Relaxed structures from a DFT study of SiMe4 adsorbed on dried amorphous SiO2, with strained, exposed Si and 1.4 free OH per nm²

They can include metastable forms and reference structures, such as a clean host or a free molecule. Learned potentials proposed many of the starting structures, and made any amorphous part.

A slab (C4H20O58Si30), relaxed in r2SCAN+rVV10 with the first 34 atoms held:
112
Lattice="12.0481 0 0 -0.1842 12.0409 0 0 0 31" pbc="T T F"
H 6.495 8.504 5
H 1.397 2.37 5.221
H 5.891 4.253 5.189
H 11.44 11.547 5.236
O 0.269 11.591 5.618
O 0.771 2.226 5.933
O 8.161 3.645 6.092
H 10.633 4.226 6.212
Si 6.606 3.958 6.436
Si 6.571 8.685 6.449
Si 0.771 0.764 6.654
O 7.192 10.182 6.744
H 2.94 4.14 6.884
Si 9.444 3.98 7.027
O 5.941 2.668 7.147
O 7.549 7.546 7.092
O 5.076 8.57 7.086
O 2.237 0.405 7.21
O 6.488 5.182 7.481
O 9.145 0.083 7.704
O 11.695 0.874 7.784
O 9.067 5.368 7.81
O 3.884 10.753 7.875
O 9.703 2.679 7.951
Si 7.654 6.183 7.968
Si 7.948 10.878 8
Si 3.326 0.06 8.346
Si 10.2 1.178 8.301
Si 4.285 9.267 8.312
O 8.806 9.659 8.647
O 2.967 8.441 8.835
O 6.863 11.426 9.101
O 5.329 9.28 9.562
O 2.308 11.819 9.685
Si 2.979 4.293 8.354
O 3.068 5.885 8.523
Si 5.34 2.506 8.634
O 4.484 1.142 8.651
O 4.334 3.697 9.005
O 1.744 3.637 9.201
O 6.591 2.642 9.65
O 7.393 6.401 9.553
Si 2.86 7.041 9.603
O 10.46 1.069 9.87
O 1.398 6.804 10.265
Si 9.112 9.525 10.276
O 9.171 3.242 10.535
O 4.092 7.122 10.666
O 10.528 10.162 10.727
Si 7.071 11.62 10.681
Si 7.736 2.517 10.758
Si 1.366 3.32 10.759
O 9.013 7.995 10.785
O 8.114 0.937 10.864
Si 10.454 2.292 10.92
O 11.808 3.151 10.873
Si 7.735 7.008 11.014
Si 5.047 8.419 10.955
O 7.957 10.338 11.084
Si 2.031 0.295 11.163
O 2.094 1.936 11.227
O 6.453 7.872 11.524
O 0.314 11.913 11.496
O 5.791 11.917 11.641
O 1.758 4.634 11.667
Si 1.189 6.176 11.749
O 4.312 9.388 12.01
Si 11.338 10.76 12.01
O 7.234 2.977 12.194
O 8.064 5.902 12.153
O 10.21 1.597 12.338
O 11.726 6.131 12.337
O 2.826 11.639 12.256
O 0.221 9.557 12.567
O 1.935 7.308 12.674
H 3.81 5.216 12.926
H 4.933 3.872 12.977
Si 3.609 10.435 13.024
O 10.254 11.329 13.139
Si 9.327 0.52 13.227
Si 6.261 0.073 13.273
O 7.694 11.705 13.319
Si 1.202 8.579 13.419
C 4.587 4.748 13.531
H 5.403 5.466 13.609
Si 7.536 2.651 13.757
Si 8.263 5.693 13.769
Si 11.404 6.356 13.94
O 2.472 9.557 13.868
O 4.855 11.168 13.864
O 6.255 1.572 13.972
O 9.797 6.167 14.105
O 8.815 1.738 14.249
H 1.863 3.287 14.242
O 7.871 4.17 14.278
O 0.096 7.778 14.369
H 3.07 2.062 14.649
O 7.257 6.628 14.627
H 7.377 7.579 14.584
H 11.737 4.38 14.948
O 0.096 5.244 14.857
C 2.597 2.986 14.994
Si 3.894 4.325 15.218
H 2.409 6.317 15.318
H 2.066 2.766 15.923
C 3.176 5.886 15.961
H 5.593 2.716 16.11
H 3.967 6.628 16.099
C 5.217 3.701 16.394
H 6.058 4.396 16.445
H 2.718 5.699 16.934
H 4.805 3.608 17.402

A slab (C4H20O58Si30), relaxed in r2SCAN+rVV10 with the first 34 atoms held:
112
Lattice="12.0481 0 0 -0.1842 12.0409 0 0 0 31" pbc="T T F"
H 6.495 8.504 5
H 1.397 2.37 5.221
H 5.891 4.253 5.189
H 11.44 11.547 5.236
O 0.269 11.591 5.618
O 0.771 2.226 5.933
O 8.161 3.645 6.092
H 10.633 4.226 6.212
Si 6.606 3.958 6.436
Si 6.571 8.685 6.449
Si 0.771 0.764 6.654
O 7.192 10.182 6.744
H 2.94 4.14 6.884
Si 9.444 3.98 7.027
O 5.941 2.668 7.147
O 7.549 7.546 7.092
O 5.076 8.57 7.086
O 2.237 0.405 7.21
O 6.488 5.182 7.481
O 9.145 0.083 7.704
O 11.695 0.874 7.784
O 9.067 5.368 7.81
O 3.884 10.753 7.875
O 9.703 2.679 7.951
Si 7.654 6.183 7.968
Si 7.948 10.878 8
Si 3.326 0.06 8.346
Si 10.2 1.178 8.301
Si 4.285 9.267 8.312
O 8.806 9.659 8.647
O 2.967 8.441 8.835
O 6.863 11.426 9.101
O 5.329 9.28 9.562
O 2.308 11.819 9.685
Si 2.975 4.294 8.354
O 3.064 5.886 8.525
Si 5.34 2.507 8.635
O 4.485 1.142 8.652
O 4.329 3.697 9.005
O 1.74 3.641 9.202
O 7.399 6.4 9.555
Si 2.857 7.043 9.604
O 6.585 2.656 9.655
O 10.471 1.076 9.869
O 1.394 6.807 10.266
Si 9.11 9.526 10.279
O 9.172 3.248 10.531
O 4.086 7.125 10.67
O 10.525 10.167 10.732
Si 7.074 11.624 10.68
O 8.121 0.939 10.834
Si 7.739 2.516 10.753
Si 1.365 3.324 10.76
O 9.014 7.995 10.787
Si 10.453 2.297 10.919
O 11.808 3.157 10.884
Si 7.739 7.007 11.019
Si 5.048 8.419 10.954
O 7.953 10.337 11.084
Si 2.033 0.298 11.162
O 2.096 1.94 11.229
O 6.447 7.859 11.521
O 0.316 11.917 11.496
O 5.799 11.932 11.644
O 1.762 4.638 11.669
Si 1.19 6.181 11.751
O 4.318 9.393 12.009
Si 11.342 10.761 12.01
O 7.247 2.954 12.2
O 8.065 5.895 12.156
O 10.201 1.6 12.335
O 11.731 6.136 12.346
O 2.829 11.644 12.256
O 0.234 9.56 12.557
O 1.943 7.311 12.675
H 3.824 5.165 12.848
H 4.9 3.787 12.953
Si 3.618 10.442 13.022
O 10.272 11.335 13.149
Si 9.342 0.519 13.238
Si 6.272 0.079 13.277
H 5.478 5.402 13.341
O 7.706 11.719 13.306
C 4.627 4.726 13.441
Si 1.211 8.586 13.416
Si 7.558 2.643 13.764
Si 8.281 5.702 13.773
Si 11.413 6.367 13.95
O 2.482 9.562 13.867
O 4.86 11.178 13.863
O 6.27 1.573 13.992
O 9.812 6.155 14.115
O 8.836 1.734 14.269
H 1.954 3.365 14.31
O 7.883 4.167 14.274
O 0.107 7.791 14.37
O 7.382 6.741 14.627
H 6.446 6.558 14.729
H 3.147 2.162 14.817
O 0.121 5.266 14.87
H 11.754 4.407 14.977
C 2.686 3.118 15.082
Si 3.997 4.451 15.188
H 2.457 6.394 15.226
C 3.302 6.066 15.831
H 4.054 6.862 15.822
H 2.155 2.987 16.028
H 5.715 2.898 16.128
C 5.335 3.891 16.378
H 6.181 4.58 16.422
H 2.946 5.966 16.859
H 4.915 3.826 17.386

A slab (C4H20O58Si30), relaxed in r2SCAN+rVV10 with the first 34 atoms held:
112
Lattice="12.0481 0 0 -0.1842 12.0409 0 0 0 31" pbc="T T F"
H 6.495 8.504 5
H 1.397 2.37 5.221
H 5.891 4.253 5.189
H 11.44 11.547 5.236
O 0.269 11.591 5.618
O 0.771 2.226 5.933
O 8.161 3.645 6.092
H 10.633 4.226 6.212
Si 6.606 3.958 6.436
Si 6.571 8.685 6.449
Si 0.771 0.764 6.654
O 7.192 10.182 6.744
H 2.94 4.14 6.884
Si 9.444 3.98 7.027
O 5.941 2.668 7.147
O 7.549 7.546 7.092
O 5.076 8.57 7.086
O 2.237 0.405 7.21
O 6.488 5.182 7.481
O 9.145 0.083 7.704
O 11.695 0.874 7.784
O 9.067 5.368 7.81
O 3.884 10.753 7.875
O 9.703 2.679 7.951
Si 7.654 6.183 7.968
Si 7.948 10.878 8
Si 3.326 0.06 8.346
Si 10.2 1.178 8.301
Si 4.285 9.267 8.312
O 8.806 9.659 8.647
O 2.967 8.441 8.835
O 6.863 11.426 9.101
O 5.329 9.28 9.562
O 2.308 11.819 9.685
Si 2.975 4.293 8.354
O 3.064 5.885 8.523
Si 5.34 2.507 8.635
O 4.484 1.142 8.652
O 4.33 3.697 9.005
O 1.741 3.639 9.203
O 7.397 6.4 9.554
Si 2.86 7.042 9.602
O 6.587 2.654 9.653
O 10.468 1.075 9.869
O 1.4 6.804 10.269
Si 9.111 9.524 10.278
O 9.17 3.246 10.541
O 4.092 7.123 10.666
O 10.528 10.161 10.731
Si 7.073 11.623 10.681
O 8.118 0.939 10.842
Si 7.735 2.516 10.757
Si 1.365 3.32 10.76
O 9.014 7.993 10.785
Si 10.453 2.294 10.921
O 11.807 3.156 10.883
Si 7.739 7.005 11.018
Si 5.051 8.418 10.954
O 7.956 10.338 11.083
Si 2.032 0.293 11.163
O 2.093 1.935 11.229
O 6.45 7.861 11.521
O 0.317 11.909 11.497
O 5.798 11.928 11.646
O 1.769 4.632 11.67
Si 1.198 6.176 11.753
O 4.319 9.388 12.012
Si 11.343 10.753 12.011
O 8.066 5.888 12.149
O 7.23 2.955 12.201
O 10.208 1.591 12.335
O 11.737 6.131 12.343
O 2.83 11.639 12.255
O 0.233 9.551 12.561
O 1.949 7.304 12.68
H 3.8 5.051 12.88
Si 3.618 10.438 13.024
O 10.271 11.326 13.148
Si 9.343 0.512 13.236
H 5.456 4.632 13.226
Si 6.271 0.077 13.28
O 7.705 11.715 13.308
Si 1.213 8.578 13.419
C 4.6 5.192 13.608
H 4.839 6.26 13.567
Si 7.56 2.637 13.762
Si 8.283 5.698 13.767
Si 11.414 6.357 13.945
O 2.482 9.557 13.869
O 4.86 11.175 13.865
O 6.272 1.571 13.998
O 9.814 6.151 14.111
O 8.838 1.729 14.264
H 2.041 3.422 14.339
O 7.892 4.161 14.267
O 0.112 7.777 14.373
H 3.413 2.329 14.575
H 6.433 6.557 14.636
O 7.377 6.731 14.618
O 0.112 5.24 14.857
C 2.853 3.157 15.019
H 11.716 4.399 14.983
Si 3.983 4.624 15.296
H 2.287 6.434 15.479
H 2.414 2.802 15.955
H 5.818 3.144 16.121
C 3.1 6.062 16.102
H 3.796 6.886 16.287
C 5.379 4.095 16.433
H 6.181 4.833 16.503
H 2.665 5.776 17.063
H 4.984 3.945 17.442

A slab (C4H20O58Si30), relaxed in r2SCAN+rVV10 with the first 34 atoms held:
112
Lattice="12.0481 0 0 -0.1842 12.0409 0 0 0 31" pbc="T T F"
H 6.495 8.504 5
H 1.397 2.37 5.221
H 5.891 4.253 5.189
H 11.44 11.547 5.236
O 0.269 11.591 5.618
O 0.771 2.226 5.933
O 8.161 3.645 6.092
H 10.633 4.226 6.212
Si 6.606 3.958 6.436
Si 6.571 8.685 6.449
Si 0.771 0.764 6.654
O 7.192 10.182 6.744
H 2.94 4.14 6.884
Si 9.444 3.98 7.027
O 5.941 2.668 7.147
O 7.549 7.546 7.092
O 5.076 8.57 7.086
O 2.237 0.405 7.21
O 6.488 5.182 7.481
O 9.145 0.083 7.704
O 11.695 0.874 7.784
O 9.067 5.368 7.81
O 3.884 10.753 7.875
O 9.703 2.679 7.951
Si 7.654 6.183 7.968
Si 7.948 10.878 8
Si 3.326 0.06 8.346
Si 10.2 1.178 8.301
Si 4.285 9.267 8.312
O 8.806 9.659 8.647
O 2.967 8.441 8.835
O 6.863 11.426 9.101
O 5.329 9.28 9.562
O 2.308 11.819 9.685
Si 2.979 4.294 8.354
O 3.069 5.886 8.523
Si 5.341 2.506 8.635
O 4.485 1.142 8.651
O 4.334 3.697 9.005
O 1.744 3.639 9.201
O 7.394 6.402 9.553
Si 2.86 7.042 9.603
O 6.59 2.644 9.651
O 10.462 1.07 9.869
O 1.398 6.804 10.265
Si 9.112 9.527 10.276
O 9.172 3.243 10.534
O 4.092 7.124 10.667
O 10.528 10.165 10.727
Si 7.071 11.622 10.681
Si 7.737 2.517 10.757
Si 1.366 3.322 10.759
O 9.014 7.997 10.785
O 8.115 0.938 10.858
Si 10.454 2.293 10.919
O 11.808 3.152 10.874
Si 7.738 7.009 11.014
Si 5.048 8.419 10.956
O 7.957 10.338 11.084
Si 2.032 0.296 11.163
O 2.095 1.937 11.227
O 6.454 7.871 11.524
O 0.315 11.916 11.497
O 5.793 11.922 11.642
O 1.758 4.635 11.668
Si 1.19 6.177 11.75
O 4.316 9.39 12.011
Si 11.339 10.762 12.01
O 7.238 2.973 12.196
O 8.069 5.904 12.152
O 10.209 1.597 12.337
O 11.728 6.132 12.341
O 2.828 11.641 12.255
O 0.225 9.559 12.564
O 1.937 7.311 12.673
H 3.82 5.206 12.891
H 4.918 3.844 12.974
Si 3.612 10.438 13.023
O 10.258 11.33 13.141
Si 9.331 0.52 13.229
Si 6.263 0.077 13.275
O 7.696 11.708 13.318
Si 1.205 8.582 13.418
C 4.601 4.748 13.499
H 5.432 5.453 13.53
Si 7.542 2.651 13.76
Si 8.268 5.695 13.769
Si 11.408 6.361 13.944
O 2.475 9.56 13.867
O 4.858 11.171 13.865
O 6.26 1.574 13.978
O 9.801 6.17 14.108
O 8.82 1.738 14.253
H 1.897 3.324 14.3
O 7.882 4.171 14.277
O 0.099 7.785 14.369
O 7.258 6.627 14.625
H 7.361 7.578 14.567
H 3.099 2.116 14.769
O 0.102 5.255 14.866
H 11.744 4.392 14.963
C 2.631 3.06 15.065
Si 3.936 4.402 15.215
H 2.423 6.373 15.281
C 3.233 5.993 15.904
H 2.102 2.892 16.006
H 4.016 6.756 15.952
H 5.659 2.83 16.124
C 5.274 3.817 16.392
H 6.108 4.522 16.424
H 2.834 5.858 16.912
H 4.869 3.736 17.405
